Relaxed structures from a DFT study of C on O's site next to F on O's site in HfO2 (P21/c); at a 3-fold site of O

They can include metastable forms, forms that only their symmetry keeps from distorting, and reference structures, such as a clean host or a free molecule. Many lattices were held, and may come from another functional. Learned potentials proposed many of the starting structures, and made any amorphous part.

A supercell with the defect (1 C, 1 F, 32 Hf and 62 O atoms, charge +2, net moment 1 μB), relaxed in r2SCAN:
96
Lattice="1.7293 0 -10.4475 9.3624 0 5.2101 -5.1136 -10.3633 0.0068" pbc="T T T"
Hf -2.61 -10.266 -8.946
C -1.342 -8.506 -8.654
F -0.681 -5.849 -8.733
O 4.325 -0.866 -8.65
O 1.172 -9.067 -7.93
O 1.039 -3.838 -7.927
O 1.488 -6.513 -7.727
O 1.535 -1.327 -7.699
O -1.508 -9.17 -7.36
O 3.361 -4.286 -7.03
Hf 5.064 -5.376 -6.769
Hf 5.173 -0.234 -6.784
Hf -0.001 -5.336 -6.681
Hf 2.234 -8 -6.295
Hf 2.195 -2.782 -6.296
Hf 7.305 -2.826 -6.333
O 3.95 -6.915 -6.03
O -1.225 -6.82 -6.023
O 3.856 -1.586 -6.022
O 0.648 -9.108 -5.353
O 5.847 -9.115 -5.341
O 0.629 -3.921 -5.315
O 5.691 -3.906 -5.341
O 1.12 -6.434 -5.113
O 6.254 -6.422 -5.114
O 6.226 -1.257 -5.143
O 1.099 -1.244 -5.101
O -2.114 -8.743 -4.556
O 2.966 -8.644 -4.412
O 8.008 -3.463 -4.435
O 2.932 -3.433 -4.421
Hf -0.449 -7.567 -4.158
Hf 9.725 -2.406 -4.156
Hf 4.685 -7.558 -4.125
Hf -0.445 -2.391 -4.123
Hf 4.634 -2.319 -4.144
Hf 1.762 -10.15 -3.701
Hf -3.365 -10.14 -3.695
Hf 1.773 -4.97 -3.687
Hf 6.759 -4.894 -3.724
O 3.501 -6.045 -3.436
O 3.458 -0.853 -3.386
O 8.603 -0.864 -3.432
O -1.695 -6.162 -3.346
O 0.182 -9.027 -2.729
O 5.303 -9.041 -2.687
O 0.169 -3.878 -2.708
O 5.278 -3.817 -2.739
O 0.674 -6.52 -2.518
O 5.798 -6.473 -2.519
O 0.695 -1.347 -2.507
O 5.789 -1.326 -2.518
O 7.613 -4.316 -1.857
O 2.486 -9.507 -1.803
O -2.626 -9.448 -1.754
O 2.499 -4.32 -1.809
Hf -0.905 -5.442 -1.503
Hf 4.209 -5.384 -1.525
Hf 4.211 -0.212 -1.526
Hf 9.314 -0.211 -1.514
Hf 1.331 -7.981 -1.115
Hf 6.407 -7.916 -1.094
Hf 1.308 -2.826 -1.097
Hf 6.442 -2.804 -1.095
O 3.059 -6.915 -0.833
O 3.032 -1.719 -0.812
O 8.159 -1.736 -0.807
O -2.113 -6.966 -0.636
O -0.256 -9.092 -0.09
O 4.871 -9.088 -0.114
O -0.274 -3.938 -0.102
O 4.873 -3.925 -0.121
O 0.294 -6.404 0.08
O 5.369 -6.446 0.094
O 0.204 -1.308 0.08
O 5.364 -1.253 0.095
O 2.059 -8.636 0.793
O 2.059 -3.456 0.795
O 7.205 -3.497 0.79
Hf -1.165 -7.621 1.138
Hf 3.767 -7.558 1.067
Hf 3.78 -2.373 1.061
Hf 0.947 -10.174 1.514
Hf 6.015 -4.965 1.516
Hf 0.888 -4.938 1.513
O 2.597 -6.042 1.798
O 7.751 -0.889 1.799
O 4.434 -9.024 2.478
O 4.44 -3.853 2.486
O 4.906 -6.524 2.702
O 4.93 -1.345 2.705
O 1.691 -9.501 3.428
O 6.737 -4.358 3.423
Hf 8.487 -0.242 3.679
Hf 5.522 -7.923 4.068
O 7.281 -1.742 4.389

A supercell with the defect (1 C, 1 F, 32 Hf and 62 O atoms, charge +2, net moment 1 μB), relaxed in HSE06:
96
Lattice="1.7293 0 -10.4475 9.3624 0 5.2101 -5.1136 -10.3633 0.0068" pbc="T T T"
Hf -2.612 -10.267 -8.944
C -1.328 -8.531 -8.669
F -0.693 -5.864 -8.721
O 4.312 -0.889 -8.625
O 1.183 -9.07 -7.934
O 1.049 -3.841 -7.935
O 1.476 -6.514 -7.722
O 1.525 -1.324 -7.691
O -1.502 -9.161 -7.377
O 3.372 -4.269 -7.051
Hf 5.058 -5.377 -6.771
Hf 5.169 -0.237 -6.783
Hf -0.005 -5.334 -6.68
Hf 2.239 -8.003 -6.295
Hf 2.201 -2.781 -6.298
Hf 7.308 -2.828 -6.334
O 3.936 -6.896 -6.011
O -1.233 -6.81 -6.012
O 3.849 -1.575 -6.004
O 0.659 -9.107 -5.358
O 5.859 -9.116 -5.346
O 0.638 -3.918 -5.325
O 5.703 -3.906 -5.348
O 1.106 -6.433 -5.107
O 6.241 -6.424 -5.109
O 6.214 -1.258 -5.136
O 1.089 -1.244 -5.093
O -2.108 -8.75 -4.567
O 8.016 -3.478 -4.453
O 2.979 -8.663 -4.433
O 2.942 -3.447 -4.439
Hf -0.453 -7.566 -4.158
Hf 9.718 -2.407 -4.157
Hf 4.68 -7.556 -4.125
Hf -0.448 -2.389 -4.124
Hf 4.628 -2.317 -4.144
Hf -3.36 -10.139 -3.696
Hf 1.766 -10.149 -3.7
Hf 1.776 -4.968 -3.689
Hf 6.76 -4.892 -3.727
O 3.49 -6.061 -3.418
O 3.448 -0.866 -3.37
O 8.591 -0.882 -3.413
O -1.7 -6.171 -3.335
O 0.193 -9.027 -2.735
O 5.313 -9.041 -2.691
O 0.181 -3.878 -2.716
O 5.287 -3.816 -2.748
O 0.665 -6.518 -2.513
O 5.788 -6.47 -2.514
O 0.684 -1.344 -2.5
O 5.778 -1.323 -2.511
O 7.621 -4.302 -1.871
O 2.499 -9.487 -1.823
O -2.618 -9.436 -1.767
O 2.511 -4.301 -1.829
Hf -0.907 -5.444 -1.503
Hf 4.204 -5.383 -1.526
Hf 4.206 -0.212 -1.525
Hf 9.31 -0.211 -1.514
Hf 1.336 -7.979 -1.116
Hf 6.408 -7.912 -1.091
Hf 1.312 -2.825 -1.098
Hf 6.446 -2.803 -1.094
O 3.049 -6.897 -0.814
O 3.02 -1.7 -0.792
O 8.146 -1.716 -0.787
O -2.116 -6.963 -0.63
O -0.245 -9.088 -0.095
O 4.881 -9.086 -0.12
O -0.263 -3.936 -0.11
O 4.884 -3.924 -0.129
O 0.288 -6.403 0.083
O 5.362 -6.45 0.099
O 0.192 -1.309 0.089
O 5.351 -1.254 0.103
O 2.073 -8.655 0.773
O 2.072 -3.475 0.774
O 7.215 -3.511 0.772
Hf -1.161 -7.624 1.137
Hf 3.763 -7.559 1.067
Hf 3.774 -2.371 1.062
Hf 0.953 -10.175 1.515
Hf 6.022 -4.964 1.515
Hf 0.893 -4.937 1.51
O 2.586 -6.06 1.816
O 7.738 -0.908 1.819
O 4.446 -9.025 2.472
O 4.451 -3.856 2.478
O 4.896 -6.524 2.709
O 4.92 -1.344 2.714
O 1.705 -9.483 3.408
O 6.749 -4.344 3.406
Hf 8.483 -0.243 3.68
Hf 5.526 -7.922 4.066
O 7.268 -1.726 4.408

A supercell with the defect (1 C, 1 F, 32 Hf and 62 O atoms, charge +2, net moment 1 μB), relaxed in PBEsol:
96
Lattice="1.7293 0 -10.4475 9.3624 0 5.2101 -5.1136 -10.3633 0.0068" pbc="T T T"
Hf -2.615 -10.262 -8.946
F -0.68 -5.846 -8.735
C -1.337 -8.502 -8.633
O 4.323 -0.863 -8.647
O 1.166 -9.068 -7.927
O 1.041 -3.837 -7.925
O 1.489 -6.514 -7.729
O 1.535 -1.329 -7.702
O -1.501 -9.167 -7.365
O 3.363 -4.29 -7.031
Hf 5.066 -5.382 -6.769
Hf 5.178 -0.242 -6.781
Hf 0.001 -5.342 -6.683
Hf 2.232 -8.004 -6.295
Hf 2.194 -2.789 -6.297
Hf 7.303 -2.832 -6.333
O 3.949 -6.918 -6.03
O -1.227 -6.822 -6.023
O 3.856 -1.59 -6.022
O 0.649 -9.111 -5.349
O 5.847 -9.117 -5.341
O 0.63 -3.924 -5.314
O 5.691 -3.906 -5.34
O 1.118 -6.435 -5.115
O 6.253 -6.42 -5.118
O 6.227 -1.257 -5.143
O 1.1 -1.243 -5.103
O -2.111 -8.743 -4.559
O 2.97 -8.644 -4.414
O 8.008 -3.461 -4.435
O 2.934 -3.434 -4.421
Hf -0.448 -7.562 -4.158
Hf 9.727 -2.401 -4.155
Hf 4.69 -7.555 -4.125
Hf -0.442 -2.387 -4.123
Hf 4.635 -2.315 -4.144
Hf -3.366 -10.134 -3.696
Hf 1.761 -10.145 -3.7
Hf 1.771 -4.966 -3.688
Hf 6.756 -4.891 -3.725
O 3.5 -6.045 -3.435
O 3.457 -0.852 -3.387
O 8.602 -0.862 -3.43
O -1.696 -6.16 -3.347
O 0.183 -9.025 -2.726
O 5.304 -9.04 -2.684
O 0.169 -3.879 -2.706
O 5.278 -3.815 -2.737
O 0.672 -6.521 -2.521
O 5.796 -6.471 -2.522
O 0.695 -1.348 -2.51
O 5.788 -1.327 -2.519
O 7.614 -4.318 -1.857
O 2.488 -9.507 -1.803
O -2.624 -9.448 -1.758
O 2.501 -4.32 -1.811
Hf -0.903 -5.448 -1.502
Hf 4.21 -5.388 -1.525
Hf 4.213 -0.218 -1.526
Hf 9.317 -0.216 -1.513
Hf 1.328 -7.985 -1.115
Hf 6.404 -7.916 -1.094
Hf 1.305 -2.831 -1.098
Hf 6.44 -2.809 -1.095
O 3.058 -6.916 -0.832
O 3.028 -1.718 -0.811
O 8.158 -1.737 -0.805
O -2.113 -6.97 -0.638
O -0.255 -9.094 -0.088
O 4.872 -9.089 -0.112
O -0.274 -3.938 -0.101
O 4.872 -3.926 -0.119
O 0.295 -6.401 0.077
O 5.369 -6.445 0.091
O 0.204 -1.307 0.078
O 5.361 -1.253 0.093
O 2.06 -8.634 0.793
O 2.06 -3.455 0.794
O 7.206 -3.495 0.79
Hf -1.167 -7.621 1.136
Hf 3.769 -7.554 1.067
Hf 3.78 -2.367 1.062
Hf 0.944 -10.17 1.513
Hf 6.013 -4.96 1.516
Hf 0.886 -4.935 1.512
O 2.597 -6.041 1.798
O 7.748 -0.888 1.799
O 4.433 -9.024 2.48
O 4.44 -3.853 2.487
O 4.906 -6.527 2.698
O 4.93 -1.348 2.704
O 1.689 -9.503 3.425
O 6.739 -4.36 3.423
Hf 8.488 -0.247 3.677
Hf 5.52 -7.929 4.069
O 7.279 -1.743 4.39

A supercell with the defect (1 C, 1 F, 32 Hf and 62 O atoms, charge +2, net moment 1 μB), relaxed in RPBE:
96
Lattice="1.7293 0 -10.4475 9.3624 0 5.2101 -5.1136 -10.3633 0.0068" pbc="T T T"
Hf 0.368 -2.402 -9.366
Hf -2.605 -10.257 -8.954
F -0.66 -5.819 -8.777
O 4.349 -0.825 -8.691
C -1.357 -8.476 -8.649
O 1.16 -9.06 -7.924
O 1.025 -3.828 -7.916
O 1.503 -6.512 -7.733
O 1.554 -1.325 -7.708
O -1.505 -9.16 -7.364
O 3.34 -4.32 -6.995
Hf 5.068 -5.378 -6.767
Hf 5.178 -0.232 -6.789
Hf 0.001 -5.34 -6.681
Hf 2.233 -7.997 -6.295
Hf 2.19 -2.783 -6.295
Hf 7.302 -2.825 -6.331
O 3.977 -6.953 -6.064
O 3.864 -1.597 -6.05
O -1.218 -6.831 -6.035
O 0.633 -9.112 -5.347
O 5.825 -9.116 -5.333
O 0.616 -3.929 -5.303
O 5.671 -3.906 -5.334
O 6.241 -1.253 -5.153
O 1.135 -6.434 -5.121
O 6.271 -6.417 -5.117
O 1.113 -1.241 -5.109
O -2.119 -8.738 -4.543
O 2.942 -8.606 -4.376
O 2.912 -3.404 -4.389
O 7.983 -3.422 -4.4
Hf -0.445 -7.566 -4.159
Hf 4.692 -7.561 -4.122
Hf -0.441 -2.393 -4.123
Hf 4.637 -2.317 -4.145
Hf -3.37 -10.141 -3.691
Hf 1.759 -10.149 -3.702
Hf 1.772 -4.972 -3.686
Hf 6.752 -4.892 -3.721
O 3.525 -6.01 -3.47
O 8.629 -0.824 -3.468
O -1.688 -6.148 -3.363
O 3.474 -0.829 -3.409
O 0.167 -9.025 -2.72
O 5.292 -9.038 -2.675
O 0.15 -3.879 -2.698
O 5.26 -3.813 -2.727
O 0.687 -6.526 -2.528
O 5.808 -6.474 -2.523
O 0.711 -1.355 -2.516
O 5.806 -1.332 -2.528
O 2.461 -9.547 -1.765
O 2.474 -4.358 -1.774
O 7.597 -4.344 -1.834
O -2.644 -9.478 -1.72
Hf -0.903 -5.444 -1.502
Hf 4.211 -5.386 -1.523
Hf 4.215 -0.217 -1.526
Hf 9.317 -0.213 -1.514
Hf 1.327 -7.983 -1.114
Hf 6.402 -7.917 -1.091
Hf 1.303 -2.829 -1.096
Hf 6.44 -2.806 -1.095
O 3.083 -6.954 -0.867
O 3.052 -1.755 -0.844
O 8.186 -1.776 -0.843
O -2.099 -6.987 -0.66
O -0.269 -9.103 -0.085
O 4.858 -9.094 -0.103
O -0.29 -3.943 -0.091
O 4.858 -3.931 -0.11
O 0.308 -6.402 0.072
O 5.38 -6.442 0.091
O 0.219 -1.302 0.069
O 5.38 -1.253 0.085
O 2.032 -8.597 0.831
O 7.186 -3.471 0.822
O 2.034 -3.419 0.832
Hf -1.169 -7.623 1.133
Hf 3.768 -7.557 1.069
Hf 3.783 -2.373 1.059
Hf 0.942 -10.174 1.512
Hf 6.009 -4.965 1.522
Hf 0.883 -4.938 1.517
O 2.62 -6.006 1.766
O 7.777 -0.851 1.761
O 4.42 -9.022 2.49
O 4.424 -3.848 2.496
O 4.918 -6.531 2.696
O 4.943 -1.348 2.694
O 1.664 -9.539 3.464
O 6.714 -4.39 3.459
Hf 8.49 -0.242 3.676
Hf 5.52 -7.929 4.079
O 7.304 -1.777 4.353
